Relaxed surfaces of SrBaLi2Sb2 (Pmc21)

Miller indices refer to the conventional cell with roughly a = 4.9 Å, b = 8.5 Å, c = 8.6 Å. A slab's termination, or an adsorbate's site, needn't be the most stable one. Unless it was free, the lattice is the bulk crystal's, which may come from another functional.

A (011) slab (4 Ba, 8 Li, 8 Sb and 4 Sr atoms), relaxed in r2SCAN with the first 12 atoms held:
24
Lattice="4.9213 0 0 0 11.9686 0 0 0 25.5024" pbc="T T F"
Li 0 3.667 10.243
Sb 2.461 9.07 10.427
Li 0 10.48 11.035
Ba 2.461 0.847 11.459
Sr 0 6.768 11.456
Sb 2.461 4.339 11.624
Ba 2.461 9.395 13.908
Sb 0 11.961 13.878
Sr 0 3.418 13.971
Li 2.461 5.64 14.267
Sb 0 7.019 14.873
Li 2.461 0.662 15.227
Ba 2.461 3.247 7.773
Sb 0 5.684 8.095
Sr 0 8.905 8.17
Li 2.461 11.405 8.603
Sb 0 0.654 8.78
Li 2.461 6.344 9.214
Li 0 9.893 16.255
Sb 2.461 3.417 16.512
Li 0 4.634 16.751
Sr 0 0.934 17.386
Ba 2.461 7.22 17.379
Sb 2.461 10.58 17.38

A (102) slab (8 Ba, 16 Li, 16 Sb and 8 Sr atoms), relaxed in r2SCAN with the first 20 atoms held:
48
Lattice="8.6557 0 0 0 12.8532 0 0 0 27.2596" pbc="T T F"
Sr 3.985 5.33 11.27
Sr 4.67 11.757 11.27
Li 5.797 2.596 11.84
Li 2.859 9.023 11.84
Li 7.065 6.144 12.238
Li 1.591 12.57 12.238
Ba 0.391 3.42 12.821
Ba 8.265 9.846 12.821
Sb 7.212 0.382 13.03
Sb 1.443 6.808 13.03
Sb 5.625 4.603 14.23
Sb 3.031 11.03 14.23
Sr 3.985 1.562 14.435
Sr 4.67 7.988 14.435
Li 2.859 5.254 15.005
Li 5.797 11.681 15.005
Li 7.065 2.375 15.403
Li 1.591 8.802 15.403
Ba 8.265 6.078 15.986
Ba 0.391 12.504 15.986
Sb 3.166 5.75 8.057
Sb 5.49 12.177 8.057
Sr 4.778 2.74 8.216
Sr 3.878 9.167 8.216
Li 5.722 6.188 8.851
Li 2.934 12.615 8.851
Li 1.483 3.858 9.205
Li 7.173 10.285 9.205
Ba 8.22 0.737 9.582
Ba 0.435 7.163 9.582
Sb 7.282 4.145 9.883
Sb 1.373 10.571 9.883
Sb 2.939 1.948 10.946
Sb 5.717 8.375 10.946
Sb 1.528 3.024 16.36
Sb 7.128 9.45 16.36
Sb 5.637 0.843 17.363
Sb 3.019 7.269 17.363
Sr 4.76 4.239 17.534
Sr 3.896 10.666 17.534
Li 2.923 1.111 18.117
Li 5.732 7.538 18.117
Li 1.412 5.174 18.391
Li 7.243 11.601 18.391
Sb 7.37 5.558 19.235
Sb 1.285 11.985 19.235
Ba 8.171 2.196 19.3
Ba 0.484 8.623 19.3

A (021) slab (6 Ba, 12 Li, 12 Sb and 6 Sr atoms), relaxed in r2SCAN with the first 14 atoms held:
36
Lattice="4.9213 0 0 0 18.6609 0 0 0 27.2265" pbc="T T F"
Li 0 7.274 11.734
Li 2.461 10.154 11.658
Ba 2.461 4.213 11.983
Li 2.461 15.178 12.343
Ba 2.461 0.189 13.207
Sb 2.461 7.469 13.258
Sb 0 16.289 13.36
Sb 2.461 12.333 13.639
Sr 0 9.823 13.876
Sb 0 2.628 14
Li 0 13.475 14.667
Sr 0 5.844 15.186
Li 2.461 2.831 15.492
Li 0 18.612 15.568
Ba 2.461 11.529 8.238
Li 0 14.663 8.189
Li 2.461 3.575 8.683
Ba 2.461 7.376 9.349
Sb 2.461 14.727 9.323
Sb 0 5.078 9.501
Sb 2.461 1.006 9.892
Li 0 2.273 9.979
Sb 0 10.077 10.002
Sr 0 17.485 10.012
Sr 0 13.212 11.413
Ba 2.461 15.482 15.768
Li 2.461 7.682 16.724
Sb 0 8.91 17.042
Ba 2.461 11.209 17.226
Sb 2.461 0.104 17.282
Sb 2.461 4.934 17.5
Sr 0 2.755 17.599
Sb 0 14.078 18.008
Li 0 6.427 18.364
Sr 0 17.258 18.76
Li 2.461 14.175 19.158
